Relaxed structures: F-43m SiC(100) on Pbcn CaB2O4(101)

6 cells of SiC(100) on 1 of CaB2O4(101), with [010] along [010]; the film is strained by +0.6% and −1.7% in the plane and +0.5% along its normal. The learned potential PET-MAD placed the film on the substrate, for up to three pairs of terminations. DFT then relaxed up to 6 Å on each side of the interface, with the rest of the substrate held and the rest of the film rigid, and the same atoms of each slab alone.

The interface (28 B, 54 C, 14 Ca, 56 O and 54 Si atoms), relaxed in r2SCAN+rVV10:
206
Lattice="4.2764 0 0 0 13.1272 0 0 0 53.76" pbc="T T F"
O 3.663 6.215 7.121
B 0.723 5.918 7.334
O 1.166 4.683 7.415
O 1.518 7.074 7.55
B 2.885 7.028 7.879
O 3.317 10.489 8.186
Ca 0.979 9.235 8.498
Ca 1.176 2.989 8.681
B 2.902 11.543 8.834
O 3.294 7.836 8.878
O 1.512 11.686 9.041
O 3.654 12.578 9.426
B 0.757 12.793 9.359
O 1.196 0.895 9.64
O 3.216 3.162 9.717
B 3.607 4.308 10.288
O 0.71 4.459 10.413
O 2.848 5.352 10.754
O 0.983 9.19 10.786
B 1.469 5.499 10.927
Ca 3.1 1.228 11.108
Ca 3.302 7.852 11.134
B 1.421 10.18 11.54
O 1.035 6.563 11.564
O 2.803 10.267 11.759
O 0.665 11.145 12.198
B 3.558 11.356 12.154
O 1.146 1.693 12.429
O 3.12 12.551 12.527
O 3.605 3.088 12.83
B 0.715 2.87 12.864
O 1.467 3.96 13.288
B 2.853 4.056 13.487
O 3.289 7.718 13.477
Ca 0.975 6.386 13.858
Ca 1.163 12.95 13.858
O 3.289 5.054 14.239
B 2.853 8.716 14.229
O 1.467 8.812 14.427
O 3.605 9.684 14.886
B 0.715 9.903 14.852
O 3.126 0.265 15.17
O 1.151 11.088 15.247
O 0.671 1.669 15.532
B 3.561 1.45 15.565
O 2.809 2.541 15.99
B 1.423 2.637 16.189
O 0.988 6.299 16.179
Ca 3.301 4.967 16.56
Ca 3.114 11.531 16.56
O 0.988 3.635 16.941
B 1.423 7.297 16.931
O 2.809 7.393 17.13
O 0.671 8.265 17.587
B 3.561 8.483 17.554
O 3.126 9.669 17.949
O 1.151 11.973 17.872
O 3.605 0.25 18.234
B 0.715 0.031 18.267
O 1.467 1.122 18.692
B 2.853 1.218 18.891
O 3.289 4.88 18.881
Ca 0.975 3.548 19.262
Ca 1.163 10.111 19.262
O 3.289 2.216 19.642
B 2.853 5.878 19.633
O 1.467 5.974 19.831
O 3.605 6.846 20.29
B 0.715 7.064 20.256
O 3.13 10.517 20.608
O 1.15 8.243 20.683
O 0.684 11.92 20.927
B 3.574 11.71 20.968
O 2.823 12.81 21.353
O 0.972 3.391 21.566
B 1.443 12.871 21.6
Ca 3.319 2.089 21.94
Ca 3.088 8.69 22.011
B 1.391 4.423 22.281
O 1.011 0.688 22.414
O 2.772 4.532 22.476
O 0.629 5.443 22.834
B 3.519 5.613 22.895
O 3.1 6.787 23.37
O 1.128 9.161 23.38
O 3.637 10.659 23.74
B 0.727 10.335 23.827
O 3.544 1.97 24.163
O 1.496 11.388 24.335
B 2.854 11.461 24.521
Ca 1.021 7.092 24.574
Ca 0.941 0.684 24.726
B 3.06 2.822 25.048
O 1.69 2.821 25.202
O 3.317 12.472 25.329
O 1.642 5.168 25.583
O 3.83 3.83 25.745
B 1.061 3.804 26.056
Si 3.16 8.531 26.366
Si 2.798 4.927 26.762
Si 2.877 13.075 26.903
C 3.741 1.351 27.483
C 1.645 3.767 27.576
C 3.826 6.054 27.617
C 1.497 12.246 27.573
C 3.265 9.633 27.821
C 2.065 8.496 27.854
Si 2.661 2.503 28.575
Si 0.543 0.31 28.652
Si 0.571 4.832 28.688
Si 2.56 11.174 28.701
Si 2.757 6.986 28.793
Si 0.541 9.088 28.79
C 1.591 1.445 29.744
C 3.745 3.64 29.713
C 1.631 5.871 29.823
C 3.718 12.326 29.758
C 3.815 7.991 29.924
C 1.535 10.212 29.899
Si 0.532 2.542 30.847
Si 2.658 0.342 30.856
Si 2.688 4.714 30.872
Si 2.677 9.107 30.944
Si 0.495 11.311 30.936
Si 0.569 6.897 30.966
C 3.739 1.441 31.963
C 1.602 3.63 31.973
C 3.745 5.8 32.004
C 1.62 8.009 32.028
C 3.732 10.202 32.024
C 1.598 12.395 31.995
Si 0.534 0.349 33.09
Si 2.672 2.537 33.09
Si 0.534 4.725 33.09
Si 2.672 6.913 33.09
Si 0.534 9.1 33.09
Si 2.672 11.288 33.09
C 1.603 1.443 34.183
C 3.742 3.631 34.183
C 1.603 5.819 34.183
C 3.742 8.007 34.183
C 1.603 10.194 34.183
C 3.742 12.382 34.183
Si 2.672 0.349 35.276
Si 0.534 2.537 35.276
Si 2.672 4.725 35.276
Si 0.534 6.913 35.276
Si 2.672 9.1 35.276
Si 0.534 11.288 35.276
C 3.742 1.443 36.369
C 1.603 3.631 36.369
C 3.742 5.819 36.369
C 1.603 8.007 36.369
C 3.742 10.194 36.369
C 1.603 12.382 36.369
Si 0.534 0.349 37.462
Si 2.672 2.537 37.462
Si 0.534 4.725 37.462
Si 2.672 6.913 37.462
Si 0.534 9.1 37.462
Si 2.672 11.288 37.462
C 1.603 1.443 38.554
C 3.742 3.631 38.554
C 1.603 5.819 38.554
C 3.742 8.007 38.554
C 1.603 10.194 38.554
C 3.742 12.382 38.554
Si 2.672 0.349 39.647
Si 0.534 2.537 39.647
Si 2.672 4.725 39.647
Si 0.534 6.913 39.647
Si 2.672 9.1 39.647
Si 0.534 11.288 39.647
C 3.73 1.453 40.737
C 1.614 3.62 40.736
C 3.73 5.829 40.737
C 1.614 7.996 40.736
C 3.73 10.204 40.737
C 1.614 12.372 40.736
Si 0.534 0.349 41.792
Si 0.534 4.725 41.792
Si 0.534 9.1 41.792
Si 2.673 2.537 41.862
Si 2.673 6.913 41.862
Si 2.673 11.289 41.862
C 1.548 1.386 42.925
C 3.799 3.687 42.927
C 1.548 5.762 42.925
C 3.799 8.062 42.927
C 1.548 10.137 42.925
C 3.799 12.438 42.927
Si 2.672 0.35 44.041
Si 0.536 2.536 44.032
Si 2.672 4.726 44.041
Si 0.536 6.912 44.032
Si 2.672 9.101 44.041
Si 0.536 11.287 44.032
C 3.279 1.914 44.98
C 2.068 3.158 44.981
C 3.279 6.29 44.98
C 2.068 7.534 44.981
C 3.279 10.666 44.98
C 2.068 11.909 44.981
Si 2.688 2.558 46.624
Si 2.688 6.933 46.624
Si 2.688 11.309 46.624

The strained slab of F-43m SiC(100) alone (54 C and 54 Si atoms), relaxed in r2SCAN+rVV10:
108
Lattice="4.2764 0 0 0 13.1272 0 0 0 33.6" pbc="T T F"
Si 2.684 0.32 6.524
Si 2.684 4.696 6.525
Si 2.684 9.072 6.524
C 3.269 0.913 8.19
C 2.105 4.098 8.19
C 3.268 5.288 8.191
C 2.105 8.474 8.19
C 3.269 9.664 8.19
C 2.106 12.849 8.19
Si 0.549 0.317 9.129
Si 2.687 2.505 9.121
Si 0.549 4.693 9.13
Si 2.687 6.881 9.121
Si 0.549 9.069 9.13
Si 2.688 11.257 9.121
C 1.557 1.471 10.239
C 3.816 3.539 10.24
C 1.558 5.847 10.239
C 3.816 7.915 10.239
C 1.558 10.223 10.239
C 3.817 12.291 10.239
Si 2.687 0.317 11.297
Si 2.687 4.693 11.297
Si 2.687 9.069 11.297
Si 0.549 2.505 11.377
Si 0.549 6.881 11.377
Si 0.549 11.257 11.377
C 3.745 1.4 12.431
C 1.629 3.61 12.431
C 3.745 5.776 12.431
C 1.629 7.986 12.431
C 3.745 10.151 12.431
C 1.629 12.362 12.431
Si 0.548 0.316 13.524
Si 2.687 2.504 13.524
Si 0.548 4.692 13.524
Si 2.687 6.88 13.524
Si 0.548 9.068 13.524
Si 2.687 11.256 13.524
C 1.618 1.41 14.617
C 3.756 3.598 14.617
C 1.618 5.786 14.617
C 3.756 7.974 14.617
C 1.618 10.162 14.617
C 3.756 12.35 14.617
Si 2.687 0.316 15.71
Si 0.548 2.504 15.71
Si 2.687 4.692 15.71
Si 0.548 6.88 15.71
Si 2.687 9.068 15.71
Si 0.548 11.256 15.71
C 3.756 1.41 16.802
C 1.618 3.598 16.802
C 3.756 5.786 16.802
C 1.618 7.974 16.802
C 3.756 10.162 16.802
C 1.618 12.35 16.802
Si 0.548 0.316 17.895
Si 2.687 2.504 17.895
Si 0.548 4.692 17.895
Si 2.687 6.88 17.895
Si 0.548 9.068 17.895
Si 2.687 11.256 17.895
C 1.618 1.41 18.988
C 3.756 3.598 18.988
C 1.618 5.786 18.988
C 3.756 7.974 18.988
C 1.618 10.162 18.988
C 3.756 12.35 18.988
Si 2.687 0.316 20.081
Si 0.548 2.504 20.081
Si 2.687 4.692 20.081
Si 0.548 6.88 20.081
Si 2.687 9.068 20.081
Si 0.548 11.256 20.081
C 3.744 1.42 21.17
C 1.628 3.588 21.17
C 3.744 5.796 21.17
C 1.628 7.963 21.17
C 3.744 10.172 21.17
C 1.628 12.339 21.17
Si 0.549 0.316 22.225
Si 0.549 4.692 22.225
Si 0.549 9.068 22.225
Si 2.687 2.505 22.296
Si 2.687 6.88 22.296
Si 2.687 11.256 22.296
C 1.562 1.353 23.359
C 3.814 3.654 23.361
C 1.562 5.729 23.359
C 3.814 8.03 23.361
C 1.562 10.105 23.359
C 3.814 12.406 23.361
Si 2.687 0.317 24.474
Si 0.55 2.503 24.466
Si 2.687 4.693 24.474
Si 0.55 6.879 24.466
Si 2.687 9.069 24.474
Si 0.55 11.255 24.466
C 3.293 1.881 25.414
C 2.083 3.126 25.415
C 3.293 6.257 25.414
C 2.083 7.501 25.415
C 3.293 10.633 25.414
C 2.083 11.877 25.415
Si 2.702 2.525 27.057
Si 2.702 6.901 27.057
Si 2.702 11.276 27.057

The interface (28 B, 54 C, 14 Ca, 56 O and 54 Si atoms), relaxed in r2SCAN+rVV10:
206
Lattice="4.2764 0 0 0 13.1272 0 0 0 53.76" pbc="T T F"
O 3.663 6.215 7.294
B 0.723 5.918 7.507
O 1.166 4.683 7.588
O 1.518 7.074 7.723
B 2.885 7.028 8.053
O 3.317 10.489 8.359
Ca 0.979 9.235 8.672
Ca 1.176 2.989 8.855
B 2.902 11.543 9.007
O 3.294 7.836 9.052
O 1.512 11.686 9.214
B 0.757 12.793 9.533
O 3.654 12.578 9.6
O 1.196 0.895 9.813
O 3.216 3.162 9.891
B 3.607 4.308 10.461
O 0.71 4.459 10.586
O 2.848 5.352 10.927
O 0.983 9.19 10.959
B 1.469 5.499 11.1
Ca 3.1 1.228 11.281
Ca 3.302 7.852 11.308
O 1.035 6.563 11.737
B 1.421 10.18 11.713
O 2.803 10.267 11.932
B 3.558 11.356 12.327
O 0.665 11.145 12.371
O 1.146 1.693 12.602
O 3.12 12.551 12.701
B 0.715 2.87 13.037
O 3.605 3.088 13.003
O 1.467 3.96 13.461
B 2.853 4.056 13.66
O 3.289 7.718 13.65
Ca 0.975 6.386 14.031
Ca 1.163 12.95 14.031
O 3.289 5.054 14.412
B 2.853 8.716 14.402
O 1.467 8.812 14.601
B 0.715 9.903 15.025
O 3.605 9.684 15.059
O 3.126 0.265 15.344
O 1.151 11.088 15.42
B 3.561 1.45 15.739
O 0.671 1.669 15.705
O 2.809 2.541 16.163
B 1.423 2.637 16.362
O 0.988 6.299 16.352
Ca 3.301 4.967 16.733
Ca 3.114 11.531 16.733
O 0.988 3.635 17.114
B 1.423 7.297 17.104
O 2.809 7.393 17.303
B 3.561 8.483 17.727
O 0.671 8.265 17.761
O 1.151 11.973 18.046
O 3.126 9.669 18.122
B 0.715 0.031 18.441
O 3.605 0.25 18.407
O 1.467 1.122 18.865
B 2.853 1.218 19.064
O 3.289 4.88 19.054
Ca 0.975 3.548 19.435
Ca 1.163 10.111 19.435
O 3.289 2.216 19.816
B 2.853 5.878 19.806
O 1.467 5.974 20.005
B 0.715 7.064 20.429
O 3.605 6.846 20.463
O 3.078 10.515 20.79
O 1.141 8.242 20.874
B 3.515 11.72 21.137
O 0.625 11.927 21.082
O 2.761 12.816 21.52
O 1.02 3.437 21.742
B 1.378 12.898 21.742
Ca 3.292 2.164 22.135
Ca 3.115 8.652 22.142
B 1.473 4.477 22.425
O 0.924 0.74 22.51
O 2.858 4.638 22.498
O 0.728 5.477 23.049
B 3.608 5.629 23.1
O 3.19 6.81 23.582
O 1.286 9.096 23.667
O 3.735 10.551 23.812
B 0.84 10.314 23.92
O 1.601 11.441 24.24
O 3.207 1.875 24.358
B 2.936 11.344 24.588
Ca 0.977 0.893 24.78
Ca 1.182 7.097 24.766
O 1.419 3.238 25.035
O 3.588 4.256 25.182
B 2.866 2.86 25.318
O 3.454 12.168 25.576
B 0.526 3.999 25.69
C 3.326 7.09 26.714
C 2.835 11.499 26.74
C 3.031 2.397 26.843
O 0.958 4.64 26.942
Si 4.118 5.885 27.782
Si 4.146 1.442 27.902
Si 2.099 3.53 27.899
Si 2.265 7.858 27.87
Si 3.906 10.512 27.877
Si 1.805 12.645 27.871
C 3.087 4.767 28.915
C 0.98 6.934 28.899
C 3.034 9.217 28.898
C 0.879 11.374 28.948
C 3.03 0.41 29.021
C 0.932 2.586 29.002
Si 4.145 3.684 30.049
Si 2.025 5.852 30.028
Si 4.167 8.066 29.99
Si 1.953 10.28 30.034
Si 1.993 1.516 30.09
Si 4.079 12.456 30.081
C 0.935 4.791 31.135
C 3.081 6.982 31.105
C 0.918 9.158 31.117
C 0.91 0.407 31.16
C 3.067 2.612 31.165
C 3.036 11.337 31.151
Si 4.126 1.51 32.241
Si 1.993 3.695 32.237
Si 4.137 5.884 32.222
Si 1.999 8.064 32.216
Si 4.121 10.253 32.229
Si 1.982 12.446 32.24
C 3.06 0.411 33.324
C 0.922 2.599 33.324
C 3.06 4.787 33.324
C 0.922 6.975 33.324
C 3.06 9.163 33.324
C 0.922 11.351 33.324
Si 1.991 1.505 34.417
Si 4.129 3.693 34.417
Si 1.991 5.881 34.417
Si 4.129 8.069 34.417
Si 1.991 10.257 34.417
Si 4.129 12.445 34.417
C 0.922 0.411 35.51
C 3.06 2.599 35.51
C 0.922 4.787 35.51
C 3.06 6.975 35.51
C 0.922 9.163 35.51
C 3.06 11.351 35.51
Si 4.129 1.505 36.602
Si 1.991 3.693 36.602
Si 4.129 5.881 36.602
Si 1.991 8.069 36.602
Si 4.129 10.257 36.602
Si 1.991 12.445 36.602
C 3.06 0.411 37.695
C 0.922 2.599 37.695
C 3.06 4.787 37.695
C 0.922 6.975 37.695
C 3.06 9.163 37.695
C 0.922 11.351 37.695
Si 1.991 1.505 38.788
Si 4.129 3.693 38.788
Si 1.991 5.881 38.788
Si 4.129 8.069 38.788
Si 1.991 10.257 38.788
Si 4.129 12.445 38.788
C 0.922 0.411 39.881
C 3.06 2.599 39.881
C 0.922 4.787 39.881
C 3.06 6.975 39.881
C 0.922 9.163 39.881
C 3.06 11.351 39.881
Si 4.128 1.504 40.966
Si 1.99 3.694 40.966
Si 4.128 5.88 40.966
Si 1.99 8.069 40.966
Si 4.128 10.255 40.966
Si 1.99 12.445 40.966
C 3.058 0.411 42.065
C 0.921 2.598 42.061
C 3.058 4.786 42.065
C 0.921 6.974 42.061
C 3.058 9.162 42.065
C 0.921 11.349 42.061
Si 1.983 1.511 43.146
Si 4.134 3.684 43.144
Si 1.983 5.887 43.146
Si 4.134 8.06 43.144
Si 1.983 10.262 43.146
Si 4.134 12.435 43.144
C 0.919 0.408 44.242
C 0.919 4.784 44.242
C 0.919 9.159 44.242
C 3.061 2.599 44.257
C 3.061 6.974 44.257
C 3.061 11.35 44.257
Si 3.946 1.316 45.304
Si 2.165 3.871 45.309
Si 3.946 5.692 45.304
Si 2.165 8.246 45.309
Si 3.946 10.068 45.304
Si 2.165 12.622 45.309
C 3.039 0.427 46.467
C 3.039 4.803 46.467
C 3.039 9.178 46.467

The strained slab of F-43m SiC(100) alone (54 C and 54 Si atoms), relaxed in r2SCAN+rVV10:
108
Lattice="4.2764 0 0 0 13.1272 0 0 0 33.6" pbc="T T F"
C 3.169 7.142 6.941
C 3.542 2.816 7.132
C 2.537 11.187 7.153
Si 4.241 1.429 8.061
Si 2.199 3.505 8.064
Si 3.937 6.114 8.085
Si 2.153 7.944 8.074
Si 3.904 10.49 8.062
Si 1.85 12.602 8.06
C 3.065 4.815 9.118
C 0.923 7.005 9.142
C 3.022 9.218 9.14
C 3.049 0.446 9.175
C 0.99 2.606 9.178
C 0.831 11.409 9.173
Si 4.157 3.71 10.216
Si 1.983 5.904 10.236
Si 4.12 8.116 10.231
Si 1.94 10.317 10.227
Si 2.024 1.526 10.278
Si 4.074 12.494 10.276
C 3.078 2.643 11.347
C 0.919 4.819 11.33
C 3.053 7.01 11.324
C 0.903 9.202 11.332
C 0.911 0.446 11.354
C 3.022 11.383 11.351
Si 4.128 1.543 12.439
Si 1.991 3.726 12.428
Si 4.121 5.917 12.425
Si 1.98 8.105 12.424
Si 4.108 10.296 12.429
Si 1.972 12.481 12.441
C 3.05 0.448 13.525
C 0.912 2.636 13.525
C 3.05 4.824 13.525
C 0.912 7.012 13.525
C 3.05 9.199 13.525
C 0.912 11.387 13.525
Si 1.981 1.542 14.618
Si 4.119 3.73 14.618
Si 1.981 5.918 14.618
Si 4.119 8.105 14.618
Si 1.981 10.293 14.618
Si 4.119 12.481 14.618
C 0.912 0.448 15.711
C 3.05 2.636 15.711
C 0.912 4.824 15.711
C 3.05 7.012 15.711
C 0.912 9.199 15.711
C 3.05 11.387 15.711
Si 4.119 1.542 16.804
Si 1.981 3.73 16.804
Si 4.119 5.918 16.804
Si 1.981 8.105 16.804
Si 4.119 10.293 16.804
Si 1.981 12.481 16.804
C 3.05 0.448 17.896
C 0.912 2.636 17.896
C 3.05 4.824 17.896
C 0.912 7.012 17.896
C 3.05 9.199 17.896
C 0.912 11.387 17.896
Si 1.981 1.542 18.989
Si 4.119 3.73 18.989
Si 1.981 5.918 18.989
Si 4.119 8.105 18.989
Si 1.981 10.293 18.989
Si 4.119 12.481 18.989
C 0.912 0.448 20.082
C 3.05 2.636 20.082
C 0.912 4.824 20.082
C 3.05 7.012 20.082
C 0.912 9.199 20.082
C 3.05 11.387 20.082
Si 4.118 1.54 21.167
Si 1.981 3.73 21.167
Si 4.118 5.916 21.167
Si 1.981 8.106 21.167
Si 4.118 10.292 21.167
Si 1.981 12.482 21.167
C 3.048 0.447 22.266
C 0.911 2.634 22.262
C 3.048 4.823 22.266
C 0.911 7.01 22.262
C 3.048 9.199 22.266
C 0.911 11.386 22.262
Si 1.973 1.548 23.348
Si 4.125 3.72 23.346
Si 1.973 5.923 23.348
Si 4.125 8.096 23.346
Si 1.973 10.299 23.348
Si 4.125 12.472 23.346
C 0.91 0.444 24.443
C 0.91 4.82 24.443
C 0.91 9.196 24.443
C 3.051 2.635 24.458
C 3.051 7.011 24.458
C 3.051 11.387 24.458
Si 3.937 1.353 25.505
Si 2.155 3.907 25.511
Si 3.937 5.729 25.505
Si 2.155 8.283 25.511
Si 3.937 10.104 25.505
Si 2.155 12.659 25.511
C 3.03 0.464 26.668
C 3.03 4.839 26.668
C 3.03 9.215 26.668
